Relaxed structures: P63/mmc Zr(0001) on Pm-3m SrZrO3(100)

9 cells of Zr(0001) on 5 of SrZrO3(100), with [1-100] along [011]; the film is strained by +4.4% and +0.5% in the plane and −1.7% along its normal. The learned potential PET-MAD placed the film on the substrate, for up to three pairs of terminations. DFT then relaxed up to 6 Å on each side of the interface, with the rest of the substrate held and the rest of the film rigid, and the same atoms of each slab alone.

The interface (O75Sr25Zr70), relaxed in r2SCAN+rVV10:
170
Lattice="4.1398 4.1398 0 -12.4195 8.2797 0 0 0 44.8" pbc="T T F"
O -2.088 2.053 6.838
O 2.052 2.053 6.838
O -6.228 6.193 6.838
O -2.088 6.193 6.838
O -6.228 10.333 6.838
Sr 0.012 0.011 7.149
Sr -4.128 4.151 7.149
Sr 0.012 4.151 7.149
Sr -8.268 8.29 7.149
Sr -4.128 8.29 7.149
Zr -2.071 2.069 8.863
O -0.002 2.063 8.92
Zr 2.069 2.069 8.863
O -2.073 4.137 8.919
O 2.067 4.137 8.919
O -8.282 6.203 8.92
Zr -6.211 6.209 8.863
O -4.142 6.203 8.92
Zr -2.071 6.209 8.863
O -0.002 6.203 8.92
O -10.353 8.277 8.919
O -6.213 8.277 8.919
O -2.073 8.277 8.919
O -8.282 10.342 8.92
Zr -6.21 10.349 8.863
O -2.07 2.069 10.995
O 2.069 2.069 10.995
O -6.21 6.209 10.995
O -2.07 6.209 10.995
O -6.21 10.348 10.995
Sr -4.14 4.137 11.055
Sr 0 4.137 11.055
Sr -8.28 8.277 11.055
Sr -4.14 8.277 11.055
Sr -8.28 12.417 11.055
Zr -2.07 2.07 13.05
O 0 2.07 13.05
Zr 2.07 2.07 13.05
O -6.21 4.14 13.05
O -2.07 4.14 13.05
O 2.07 4.14 13.05
O -8.28 6.21 13.05
Zr -6.21 6.21 13.05
O -4.14 6.21 13.05
Zr -2.07 6.21 13.05
O 0 6.21 13.05
O -10.35 8.28 13.05
O -6.21 8.28 13.05
O -8.28 10.35 13.05
Zr -6.21 10.35 13.05
Sr 0 0 15.12
O -2.07 2.07 15.12
O 2.07 2.07 15.12
Sr -4.14 4.14 15.12
Sr 0 4.14 15.12
O -6.21 6.21 15.12
O -2.07 6.21 15.12
Sr -8.28 8.28 15.12
Sr -4.14 8.28 15.12
O -6.21 10.35 15.12
Zr -2.07 2.07 17.19
O 0 2.07 17.19
Zr 2.07 2.07 17.19
O -6.21 4.14 17.19
O -2.07 4.14 17.19
O 2.07 4.14 17.19
O -8.28 6.21 17.19
Zr -6.21 6.21 17.19
O -4.14 6.21 17.19
Zr -2.07 6.21 17.19
O 0 6.21 17.19
O -10.35 8.28 17.19
O -6.21 8.28 17.19
O -8.28 10.35 17.19
Zr -6.21 10.35 17.19
Sr 0 0 19.26
O -2.07 2.07 19.26
O 2.07 2.07 19.26
Sr -4.14 4.14 19.26
Sr 0 4.14 19.26
O -6.21 6.21 19.26
O -2.07 6.21 19.26
Sr -8.28 8.28 19.26
Sr -4.14 8.28 19.26
O -6.21 10.35 19.26
O 0.005 1.825 21.149
O -2.239 4.141 21.146
O -8.252 5.728 21.227
O -4.173 6.635 21.225
O -9.905 8.241 21.223
O -6.687 8.307 21.224
Zr -2.075 2.054 21.317
Zr -6.237 6.248 21.313
Zr -2.107 6.236 21.338
Zr -10.326 10.305 21.339
Zr -6.172 10.325 21.313
O 1.889 4.1 21.447
O -5.864 4.179 21.478
O -0.026 6.08 21.455
O -8.242 10.704 21.478
Sr -0.121 0.14 23.292
O -1.745 2.378 23.349
Sr -3.995 4.015 23.283
Sr -0.037 4.127 23.264
Sr -4.085 8.219 23.349
O -2.477 5.941 23.363
O -6.267 6.678 23.401
Sr -8.34 8.331 23.356
O -10.597 9.919 23.365
O -5.745 10.284 23.403
O 1.976 4.115 24.691
O -0.014 6.129 24.697
O -6.039 4.159 24.771
O -8.254 10.518 24.794
Zr -6.197 6.096 25.338
Zr -6.313 10.35 25.344
Zr -2.207 1.924 25.385
Zr 2.149 2.192 25.36
Zr -1.939 6.29 25.362
O 0.013 1.929 25.698
O -2.179 4.142 25.698
O -4.186 6.448 25.7
O -10.091 8.218 25.705
O -8.232 5.779 25.759
O -6.626 8.314 25.763
Zr 0.009 1.877 27.793
Zr -2.23 4.135 27.792
Zr -4.216 6.576 27.835
Zr -9.953 8.186 27.837
Zr -8.139 5.625 27.85
Zr -6.763 8.391 27.855
Zr 1.046 5.154 28.32
Zr -1.272 7.357 28.304
Zr -9.178 11.123 28.294
Zr -5.928 5.282 30.419
Zr -7.107 10.597 30.412
Zr -0.403 3.702 30.467
Zr -8.204 7.5 30.529
Zr -4.879 8.323 30.528
Zr -3.541 2.911 30.609
Zr 2.952 4.695 30.611
Zr -2.655 5.97 30.571
Zr -10.549 9.738 30.568
Zr 0.062 1.867 33.042
Zr -2.238 4.167 33.042
Zr 0.982 5.087 33.042
Zr -7.758 5.547 33.042
Zr -4.538 6.467 33.042
Zr -1.318 7.386 33.042
Zr -10.058 7.847 33.042
Zr -6.838 8.767 33.042
Zr -9.138 11.066 33.042
Zr -3.561 2.844 35.622
Zr -0.341 3.764 35.622
Zr 2.879 4.684 35.622
Zr -5.861 5.144 35.622
Zr -2.641 6.064 35.622
Zr -8.161 7.443 35.622
Zr -4.941 8.363 35.622
Zr -10.461 9.743 35.622
Zr -7.241 10.663 35.622
Zr 0.071 1.888 38.012
Zr -2.229 4.188 38.012
Zr 0.991 5.108 38.012
Zr -7.749 5.568 38.012
Zr -4.529 6.487 38.012
Zr -1.309 7.407 38.012
Zr -10.049 7.868 38.012
Zr -6.829 8.787 38.012
Zr -9.129 11.087 38.012

The strained slab of P63/mmc Zr(0001) alone (Zr45), relaxed in r2SCAN+rVV10:
45
Lattice="4.1398 4.1398 0 -12.4195 8.2797 0 0 0 23.04" pbc="T T F"
Zr 0.289 1.857 6.575
Zr -2.01 4.158 6.575
Zr 1.211 5.079 6.575
Zr -7.529 5.537 6.574
Zr -4.31 6.458 6.575
Zr -1.089 7.379 6.574
Zr -9.831 7.837 6.575
Zr -6.609 8.759 6.575
Zr -8.908 11.059 6.573
Zr -3.334 2.843 8.943
Zr -0.114 3.762 8.945
Zr 3.107 4.682 8.944
Zr -5.633 5.143 8.945
Zr -2.413 6.062 8.945
Zr -7.934 7.442 8.945
Zr -4.714 8.363 8.944
Zr -10.232 9.742 8.946
Zr -7.014 10.663 8.943
Zr 0.278 1.851 11.519
Zr -2.022 4.151 11.519
Zr 1.198 5.071 11.519
Zr -7.542 5.531 11.519
Zr -4.322 6.451 11.519
Zr -1.102 7.371 11.519
Zr -9.842 7.831 11.519
Zr -6.622 8.751 11.519
Zr -8.922 11.051 11.519
Zr -3.345 2.828 14.099
Zr -0.125 3.748 14.099
Zr 3.095 4.668 14.099
Zr -5.645 5.128 14.099
Zr -2.425 6.048 14.099
Zr -7.945 7.428 14.099
Zr -4.725 8.348 14.099
Zr -10.245 9.728 14.099
Zr -7.025 10.648 14.099
Zr 0.287 1.872 16.488
Zr -2.013 4.172 16.488
Zr 1.207 5.092 16.488
Zr -7.533 5.552 16.488
Zr -4.313 6.472 16.488
Zr -1.093 7.392 16.488
Zr -9.833 7.852 16.488
Zr -6.613 8.772 16.488
Zr -8.913 11.072 16.488

The interface (O75Sr25Zr70), relaxed in r2SCAN+rVV10:
170
Lattice="4.1398 4.1398 0 -12.4195 8.2797 0 0 0 44.8" pbc="T T F"
Zr -2.072 2.065 6.871
O 0.002 2.064 6.885
O -6.204 4.136 6.884
O -2.064 4.136 6.884
O 2.075 4.136 6.884
O -8.278 6.204 6.885
Zr -6.212 6.205 6.871
O -4.138 6.204 6.885
Zr -2.072 6.205 6.871
O 0.002 6.204 6.885
O -10.344 8.276 6.884
O -6.204 8.276 6.884
Zr -10.352 10.345 6.871
O -8.278 10.344 6.885
Zr -6.212 10.345 6.871
Sr -4.148 4.134 8.705
Sr -0.008 4.134 8.705
Sr 4.132 4.134 8.705
Sr -8.287 8.274 8.705
Sr -4.148 8.274 8.705
O -2.065 2.068 8.825
O -6.205 6.208 8.825
O -2.065 6.208 8.825
O -10.345 10.348 8.825
O -6.205 10.348 8.825
Zr -2.069 2.069 10.916
O 0.004 2.07 10.911
Zr 2.07 2.069 10.916
O -6.196 4.139 10.913
O -2.056 4.139 10.913
O 2.084 4.139 10.913
O -8.275 6.21 10.911
Zr -6.209 6.209 10.916
O -4.136 6.21 10.911
Zr -2.069 6.209 10.916
O 0.004 6.21 10.911
O -10.336 8.279 10.913
O -6.196 8.279 10.913
O -8.275 10.35 10.911
Zr -6.209 10.349 10.916
Sr 0 0 12.962
O -2.07 2.07 12.962
O 2.07 2.07 12.962
Sr -4.14 4.14 12.962
Sr 0 4.14 12.962
O -6.21 6.21 12.962
O -2.07 6.21 12.962
Sr -8.28 8.28 12.962
Sr -4.14 8.28 12.962
O -6.21 10.35 12.962
Zr -2.07 2.07 15.032
O 0 2.07 15.032
Zr 2.07 2.07 15.032
O -6.21 4.14 15.032
O -2.07 4.14 15.032
O 2.07 4.14 15.032
O -8.28 6.21 15.032
Zr -6.21 6.21 15.032
O -4.14 6.21 15.032
Zr -2.07 6.21 15.032
O 0 6.21 15.032
O -10.35 8.28 15.032
O -6.21 8.28 15.032
O -8.28 10.35 15.032
Zr -6.21 10.35 15.032
Sr 0 0 17.102
O -2.07 2.07 17.102
O 2.07 2.07 17.102
Sr -4.14 4.14 17.102
Sr 0 4.14 17.102
O -6.21 6.21 17.102
O -2.07 6.21 17.102
Sr -8.28 8.28 17.102
Sr -4.14 8.28 17.102
O -6.21 10.35 17.102
Zr -2.07 2.07 19.172
O 0 2.07 19.172
Zr 2.07 2.07 19.172
O -6.21 4.14 19.172
O -2.07 4.14 19.172
O 2.07 4.14 19.172
O -8.28 6.21 19.172
Zr -6.21 6.21 19.172
O -4.14 6.21 19.172
Zr -2.07 6.21 19.172
O 0 6.21 19.172
O -10.35 8.28 19.172
O -6.21 8.28 19.172
O -8.28 10.35 19.172
Zr -6.21 10.35 19.172
Sr -0.032 0.07 21.197
O 1.848 2.184 21.243
Sr -0.039 4.096 21.156
Sr -4.067 4.234 21.168
O -2.1 6.009 21.198
Sr -8.252 8.189 21.203
Sr -4.235 8.267 21.166
O -6.01 10.218 21.25
O -1.872 2.084 21.266
O -6.245 6.412 21.252
O 0.027 6.622 23.039
O -2.433 8.295 22.975
O -8.293 10.075 23.005
O -10.63 8.258 23.082
O -4.117 5.952 23.174
Zr -1.998 6.289 23.234
Zr -2.059 2.131 23.345
Zr -6.177 6.178 23.33
Zr -10.342 10.303 23.307
Zr -6.215 10.364 23.327
O -1.76 4.206 23.358
O 2.064 4.157 23.368
O -8.279 6.45 23.486
O -5.994 8.263 23.52
O -0.002 2.067 23.616
Sr 4.085 4.128 25.111
Sr 0.086 4.154 25.145
Sr -3.905 4.287 25.07
Sr -3.993 8.28 25.099
Sr -8.155 8.368 25.133
O -2.051 6.389 25.335
O -2.557 2.17 25.378
O -5.984 5.694 25.359
O -9.985 10.184 25.375
O -6.616 10.554 25.375
Zr -2.672 2.313 27.504
Zr -5.922 5.597 27.489
Zr -1.843 6.463 27.474
Zr -10.047 10.079 27.516
Zr -6.563 10.616 27.511
Zr -0.081 3.816 28.34
Zr -4.533 8.264 28.288
Zr -0.532 0.407 28.38
Zr -7.915 7.679 28.376
Zr -3.45 4.827 29.799
Zr -0.439 5.829 30.425
Zr -2.531 7.893 30.411
Zr -11.047 8.444 30.432
Zr -8.152 9.678 30.409
Zr -1.467 2.404 30.491
Zr 1.866 3.298 30.486
Zr -5.881 6.856 30.486
Zr -5.026 10.154 30.497
Zr -3.166 2.856 32.925
Zr 0.054 3.776 32.925
Zr 3.274 4.696 32.925
Zr -5.466 5.156 32.925
Zr -2.246 6.076 32.925
Zr -7.766 7.456 32.925
Zr -4.546 8.376 32.925
Zr -10.066 9.756 32.925
Zr -6.846 10.676 32.925
Zr -1.269 2.453 35.506
Zr 1.951 3.373 35.506
Zr -3.569 4.753 35.506
Zr -0.349 5.673 35.506
Zr -9.089 6.133 35.506
Zr -5.869 7.053 35.506
Zr -2.649 7.973 35.506
Zr -11.389 8.433 35.506
Zr -8.169 9.353 35.506
Zr -0.857 0.577 37.895
Zr -3.157 2.877 37.895
Zr 0.063 3.797 37.895
Zr -5.457 5.177 37.895
Zr -2.237 6.097 37.895
Zr -7.757 7.477 37.895
Zr -4.537 8.397 37.895
Zr -10.057 9.777 37.895
Zr -6.837 10.697 37.895
